Relaxed structures: C2/c Ta2O5(100) on R3m InGaZnO4(11-20)

4 cells of Ta2O5(100) on 2 of InGaZnO4(11-20), with [010] along [2-201]; the film is strained by −3.0% and −5.0% in the plane and +2.8% along its normal. The learned potential PET-MAD placed the film on the substrate, for up to three pairs of terminations. DFT then relaxed up to 6 Å on each side of the interface, with the rest of the substrate held and the rest of the film rigid, and the same atoms of each slab alone.

The interface (22 Ga, 22 In, 208 O, 48 Ta and 22 Zn atoms), relaxed in r2SCAN+rVV10:
322
Lattice="-3.822 8.5737 0 -11.4659 0 0 0 0 50.4" pbc="T T F"
O -13.31 4.18 6.966
O -7.577 4.18 6.966
O -13.363 7.833 6.996
O -7.63 7.833 6.996
O -11.153 2.14 7.077
O -5.42 2.14 7.077
O -9.683 5.733 7.109
O -3.95 5.733 7.109
In -9.531 3.436 7.224
In -3.798 3.436 7.224
Ga -13.57 6.018 7.238
Ga -7.837 6.018 7.238
Zn -11.1 0.28 7.335
Zn -5.367 0.28 7.335
O -8.553 2 8.637
O -2.82 2 8.637
In -12.398 3.05 8.638
In -6.665 3.05 8.638
O -10.439 8.067 8.605
O -4.706 8.067 8.605
Zn -12.371 8.566 8.619
Zn -6.638 8.566 8.619
Ga -10.542 6.088 8.718
Ga -4.809 6.088 8.718
O -12.428 6.097 8.782
O -6.695 6.097 8.782
O -10.586 4.138 8.95
O -4.853 4.138 8.95
O -13.33 8.072 10.331
O -7.597 8.072 10.331
O -11.488 1.94 10.367
O -5.755 1.94 10.367
In -9.554 2.963 10.394
In -3.821 2.963 10.394
O -7.678 4.095 10.361
O -1.945 4.095 10.361
Ga -13.383 6.053 10.398
Ga -7.65 6.053 10.398
O -9.55 6.177 10.376
O -3.817 6.177 10.376
Zn -15.267 8.552 10.387
Zn -9.534 8.552 10.387
Zn -8.599 0.006 12.023
Zn -2.866 0.006 12.023
O -8.599 1.974 12.023
O -2.866 1.974 12.023
In -12.421 3.033 12.023
In -6.688 3.033 12.023
O -10.51 4.107 12.023
O -4.777 4.107 12.023
O -12.421 6.074 12.023
Ga -10.51 6.055 12.023
O -6.688 6.074 12.023
Ga -4.777 6.055 12.023
O -10.51 8.024 12.023
O -4.777 8.024 12.023
Zn -11.466 0.006 13.678
Zn -5.733 0.006 13.678
O -11.466 1.974 13.678
O -5.733 1.974 13.678
In -9.555 3.033 13.678
In -3.822 3.033 13.678
O -7.644 4.107 13.678
O -1.911 4.107 13.678
Ga -13.377 6.055 13.678
O -9.555 6.074 13.678
Ga -7.644 6.055 13.678
O -3.822 6.074 13.678
O -13.377 8.024 13.678
O -7.644 8.024 13.678
Zn -8.599 0.006 15.333
Zn -2.866 0.006 15.333
O -8.599 1.974 15.333
O -2.866 1.974 15.333
In -12.421 3.033 15.333
In -6.688 3.033 15.333
O -10.51 4.107 15.333
O -4.777 4.107 15.333
O -12.421 6.074 15.333
Ga -10.51 6.055 15.333
O -6.688 6.074 15.333
Ga -4.777 6.055 15.333
O -10.51 8.024 15.333
O -4.777 8.024 15.333
Zn -11.466 0.006 16.988
Zn -5.733 0.006 16.988
O -11.466 1.974 16.988
O -5.733 1.974 16.988
In -9.555 3.033 16.988
In -3.822 3.033 16.988
O -7.644 4.107 16.988
O -1.911 4.107 16.988
Ga -13.377 6.055 16.988
O -9.555 6.074 16.988
Ga -7.644 6.055 16.988
O -3.822 6.074 16.988
O -13.377 8.024 16.988
O -7.644 8.024 16.988
Zn -8.599 0.006 18.643
Zn -2.866 0.006 18.643
O -8.599 1.974 18.643
O -2.866 1.974 18.643
In -12.421 3.033 18.643
In -6.688 3.033 18.643
O -10.51 4.107 18.643
O -4.777 4.107 18.643
O -12.421 6.074 18.643
Ga -10.51 6.055 18.643
O -6.688 6.074 18.643
Ga -4.777 6.055 18.643
O -10.51 8.024 18.643
O -4.777 8.024 18.643
Zn -5.662 0.045 20.239
Ga -13.417 6.052 20.244
O -13.442 8.04 20.222
O -11.449 1.946 20.251
O -5.726 2.001 20.328
In -9.513 3.031 20.27
In -3.833 3.013 20.293
O -7.6 4.098 20.344
O -1.947 4.087 20.279
Ga -7.619 6.035 20.331
O -9.514 6.101 20.251
O -3.862 6.09 20.329
Zn -3.864 8.554 20.304
O -7.573 8.018 20.384
O -12.308 6.194 21.735
Zn -12.338 8.55 21.804
O -8.515 1.948 21.911
In -12.377 2.971 21.899
O -10.464 4.077 21.886
O -4.83 4.116 21.885
Ga -10.482 6.024 21.862
O -10.411 8.229 21.901
Ga -4.875 6.018 22.009
O -4.889 7.938 21.978
Zn -2.918 0.014 22.107
O -2.881 1.981 22.052
In -6.662 3.014 22.102
O -6.81 6.012 22.088
O -13.123 4.304 23.332
O -13.355 7.96 23.347
O -11.469 1.803 23.421
Ga -13.355 6.139 23.415
Zn -15.191 8.503 23.4
In -9.694 2.81 23.474
In -3.546 3.458 23.529
O -9.674 6.311 23.459
Ga -7.906 5.828 23.642
O -3.803 5.841 23.599
Zn -9.546 8.353 23.594
O -7.9 3.941 23.781
O -5.337 2.37 23.863
O -7.548 7.79 24.068
O -10.45 4.067 25.165
O -6.251 0.621 25.304
O -5.799 6.18 25.28
O -3.592 7.863 25.4
O -9.061 2.036 25.535
O -1.74 3.082 25.538
O -13.444 5.725 25.516
O -8.201 5.72 25.616
O -4.21 3.952 25.675
O -3.559 1.183 25.784
Ta -5.271 2.255 25.849
Ta -4.057 5.913 25.81
O -12.28 8.058 25.771
Ta -7.179 7.489 26.016
Ta -8.554 3.923 26.091
Ta -12.03 4.553 26.076
Ta -9.998 0.449 26.229
O -6.814 3.314 26.322
Ta -1.824 1.63 26.724
O -10.931 6.057 26.675
Ta -10.623 7.873 26.68
O -11.409 1.68 26.779
O -5.68 8.291 26.823
O -8.739 7.842 26.962
O -4.14 6.088 27.699
O -5.262 1.928 27.839
O -12.09 4.08 27.91
O -9.124 4.093 27.872
O -6.979 6.28 27.965
O -13.789 8.395 28.013
O -7.33 0.157 28.235
O -2.562 2.325 28.263
O -0.936 0.358 29.325
O -9.545 6.741 29.313
O -10.331 2.123 29.417
O -7.598 2.503 29.393
O -5.496 4.197 29.363
O -12.25 6.359 29.371
O -7.504 8.55 29.376
O -2.858 4.642 29.495
Ta -5.763 2.297 29.619
Ta -4.435 5.687 29.596
Ta -7.657 6.625 29.613
Ta -9.159 3.531 29.738
Ta -12.504 4.479 29.744
Ta -10.575 0.235 29.768
Ta -2.532 1.315 29.897
Ta -11.084 7.725 29.877
O -6.045 0.604 30.641
O -4.003 2.369 30.649
O -10.662 4.532 30.615
O -7.963 4.902 30.593
O -5.867 6.665 30.591
O -3.222 7.037 30.576
O -8.766 0.219 30.67
O -1.258 2.747 30.675
O -2.176 0.603 31.737
O -10.941 0.992 31.727
O -8.864 2.746 31.737
O -6.164 3.135 31.727
O -4.087 4.889 31.737
O -12.852 5.278 31.727
O -10.775 7.033 31.737
O -8.075 7.422 31.727
Ta -9.101 0.986 32.623
Ta -0.936 1.961 32.621
Ta -4.323 3.129 32.623
Ta -7.624 4.105 32.621
Ta -11.012 5.272 32.623
Ta -2.847 6.248 32.621
Ta -6.234 7.416 32.623
Ta -9.535 8.391 32.621
O -7.292 0.856 33.003
O -4.632 1.279 33.003
O -2.514 2.999 33.003
O -11.321 3.422 33.003
O -9.203 5.142 33.003
O -6.543 5.566 33.003
O -4.425 7.286 33.003
O -13.232 7.709 33.003
O -0.908 1.226 34.377
O -9.663 1.502 34.372
O -7.597 3.369 34.377
O -4.886 3.645 34.372
O -2.819 5.513 34.377
O -11.574 5.788 34.372
O -9.508 7.656 34.377
O -6.797 7.932 34.372
O -5.943 1.448 35.744
O -3.287 1.874 35.745
O -12.632 3.592 35.744
O -9.976 4.017 35.745
O -7.854 5.735 35.744
O -5.198 6.161 35.745
O -14.543 7.878 35.744
O -11.887 8.304 35.745
Ta -9.642 0.768 36.127
Ta -1.477 1.743 36.121
Ta -4.865 2.911 36.127
Ta -8.166 3.887 36.121
Ta -11.553 5.055 36.127
Ta -3.388 6.03 36.121
Ta -6.776 7.198 36.127
Ta -10.077 8.174 36.121
O -11.105 1.738 37.021
O -8.404 2.129 37.011
O -6.327 3.881 37.021
O -3.627 4.272 37.011
O -13.016 6.024 37.021
O -10.315 6.416 37.011
O -8.238 8.168 37.021
O -5.537 8.559 37.011
O -6.582 0.375 38.101
O -4.505 2.13 38.111
O -1.805 2.518 38.101
O -11.194 4.273 38.111
O -8.493 4.662 38.101
O -6.416 6.416 38.111
O -3.716 6.805 38.101
O -13.105 8.56 38.111
Ta -4.747 0.375 38.998
Ta -8.05 1.362 38.994
Ta -11.435 2.519 38.998
Ta -3.272 3.505 38.994
Ta -6.657 4.662 38.998
Ta -9.961 5.649 38.994
Ta -13.346 6.806 38.998
Ta -5.183 7.792 38.994
O -2.934 0.261 39.375
O -11.709 0.65 39.377
O -9.623 2.404 39.375
O -6.932 2.793 39.377
O -4.845 4.547 39.375
O -13.62 4.936 39.377
O -11.533 6.691 39.375
O -8.843 7.08 39.377
O -8.106 0.593 40.728
O -5.354 0.846 40.734
O -3.329 2.736 40.728
O -12.042 2.989 40.734
O -10.017 4.88 40.728
O -7.265 5.133 40.734
O -5.24 7.023 40.728
O -13.953 7.276 40.734
Ta -5.293 0.244 42.527
O -1.586 0.78 42.493
Ta -8.514 1.041 42.521
O -10.422 1.306 42.504
Ta -11.981 2.388 42.527
O -8.274 2.923 42.493
Ta -3.737 3.185 42.521
O -5.645 3.45 42.504
Ta -7.204 4.531 42.527
O -3.497 5.067 42.493
Ta -10.425 5.328 42.521
O -12.333 5.593 42.504
Ta -13.892 6.675 42.527
O -10.185 7.21 42.493
Ta -5.648 7.471 42.521
O -7.556 7.736 42.504
O -6.832 0.979 43.425
O -4.211 1.541 43.416
O -2.054 3.122 43.425
O -10.9 3.685 43.416
O -8.743 5.266 43.425
O -6.122 5.828 43.416
O -3.965 7.409 43.425
O -12.811 7.972 43.416

The strained slab of C2/c Ta2O5(100) alone (120 O and 48 Ta atoms), relaxed in r2SCAN+rVV10:
168
Lattice="-3.822 8.5737 0 -11.4659 0 0 0 0 32" pbc="T T F"
O -5.657 6.115 6.912
O -8.218 5.361 6.973
O -3.474 7.672 6.95
O -12.261 8.105 7.011
O -6.368 1.276 7.099
O -3.715 1.698 7.146
O -1.596 3.316 7.138
O -10.475 3.946 7.054
O -8.732 7.794 7.576
O -8.975 1.948 7.691
O -4.243 4.152 7.754
Ta -3.954 6.017 7.843
Ta -10.011 0.346 7.867
Ta -8.725 3.822 7.921
O -13.529 5.744 7.903
Ta -7.169 6.767 7.852
Ta -10.604 8.103 7.896
Ta -2.024 1.675 8.012
Ta -5.262 2.525 7.96
Ta -11.954 4.65 7.979
O -11.578 1.395 8.051
O -6.113 8.345 8.139
O -6.845 3.57 8.245
O -10.868 6.241 8.207
O -7.131 0.027 9.699
O -5.119 1.897 9.739
O -11.886 3.999 9.747
O -9.178 4.254 9.711
O -7.178 6.181 9.661
O -4.353 6.395 9.659
O -13.74 8.345 9.676
O -2.437 2.195 9.773
O -0.901 0.328 11.064
O -10.295 2.086 11.083
O -7.599 2.476 11.068
O -5.52 4.245 11.078
O -2.826 4.628 11.077
O -12.197 6.38 11.063
O -9.51 6.752 11.095
O -7.424 8.511 11.067
Ta -10.547 0.216 11.425
Ta -4.389 5.674 11.428
Ta -7.689 6.638 11.431
Ta -11.073 7.813 11.432
Ta -2.481 1.362 11.476
Ta -5.785 2.366 11.453
Ta -9.171 3.52 11.454
Ta -12.478 4.507 11.47
O -8.717 0.231 12.332
O -6.021 0.608 12.336
O -3.944 2.374 12.349
O -1.246 2.748 12.349
O -10.633 4.52 12.346
O -7.928 4.888 12.331
O -5.854 6.667 12.327
O -3.154 7.038 12.324
O -2.146 0.607 13.43
O -10.912 0.996 13.42
O -8.835 2.751 13.43
O -6.134 3.14 13.42
O -4.057 4.894 13.43
O -12.823 5.283 13.42
O -10.746 7.038 13.43
O -8.045 7.427 13.42
Ta -9.071 0.99 14.316
Ta -0.906 1.966 14.314
Ta -4.294 3.134 14.316
Ta -7.595 4.109 14.314
Ta -10.982 5.277 14.316
Ta -2.817 6.253 14.314
Ta -6.205 7.42 14.316
Ta -9.506 8.396 14.314
O -7.262 0.86 14.696
O -4.603 1.283 14.696
O -2.485 3.004 14.696
O -11.291 3.427 14.696
O -9.173 5.147 14.696
O -6.514 5.57 14.696
O -4.396 7.29 14.696
O -13.202 7.714 14.696
O -0.879 1.23 16.07
O -9.634 1.506 16.064
O -7.567 3.374 16.07
O -4.856 3.65 16.064
O -2.79 5.517 16.07
O -11.545 5.793 16.064
O -9.478 7.661 16.07
O -6.767 7.936 16.064
O -5.914 1.453 17.437
O -3.258 1.879 17.438
O -12.602 3.596 17.437
O -9.946 4.022 17.438
O -7.825 5.74 17.437
O -5.169 6.165 17.438
O -14.513 7.883 17.437
O -11.857 8.309 17.438
Ta -9.613 0.773 17.82
Ta -1.448 1.748 17.814
Ta -4.835 2.916 17.82
Ta -8.136 3.891 17.814
Ta -11.524 5.059 17.82
Ta -3.359 6.035 17.814
Ta -6.746 7.203 17.82
Ta -10.047 8.178 17.814
O -11.075 1.742 18.714
O -8.374 2.134 18.704
O -6.298 3.886 18.714
O -3.597 4.277 18.704
O -12.986 6.029 18.714
O -10.285 6.42 18.704
O -8.209 8.172 18.714
O -5.508 8.564 18.704
O -6.553 0.38 19.794
O -4.476 2.134 19.804
O -1.775 2.523 19.794
O -11.164 4.278 19.804
O -8.464 4.667 19.794
O -6.387 6.421 19.804
O -3.686 6.81 19.794
O -13.075 8.565 19.804
Ta -4.717 0.38 20.691
Ta -8.02 1.367 20.686
Ta -11.405 2.524 20.691
Ta -3.243 3.51 20.686
Ta -6.628 4.667 20.691
Ta -9.931 5.653 20.686
Ta -13.316 6.81 20.691
Ta -5.154 7.797 20.686
O -2.905 0.265 21.068
O -11.68 0.654 21.07
O -9.593 2.409 21.068
O -6.902 2.798 21.07
O -4.816 4.552 21.068
O -13.591 4.941 21.07
O -11.504 6.696 21.068
O -8.813 7.085 21.07
O -8.077 0.597 22.421
O -5.324 0.85 22.427
O -3.299 2.741 22.421
O -12.012 2.994 22.427
O -9.988 4.884 22.421
O -7.235 5.137 22.427
O -5.21 7.028 22.421
O -13.924 7.281 22.427
Ta -5.263 0.249 24.22
O -1.556 0.784 24.186
Ta -8.485 1.046 24.214
O -10.393 1.311 24.197
Ta -11.952 2.392 24.22
O -8.245 2.928 24.186
Ta -3.707 3.189 24.214
O -5.615 3.454 24.197
Ta -7.174 4.536 24.22
O -3.467 5.071 24.186
Ta -10.396 5.333 24.214
O -12.304 5.598 24.197
Ta -13.863 6.679 24.22
O -10.156 7.215 24.186
Ta -5.618 7.476 24.214
O -7.526 7.741 24.197
O -6.802 0.984 25.117
O -4.182 1.546 25.109
O -2.025 3.127 25.117
O -10.87 3.69 25.109
O -8.713 5.271 25.117
O -6.093 5.833 25.109
O -3.936 7.414 25.117
O -12.781 7.976 25.109
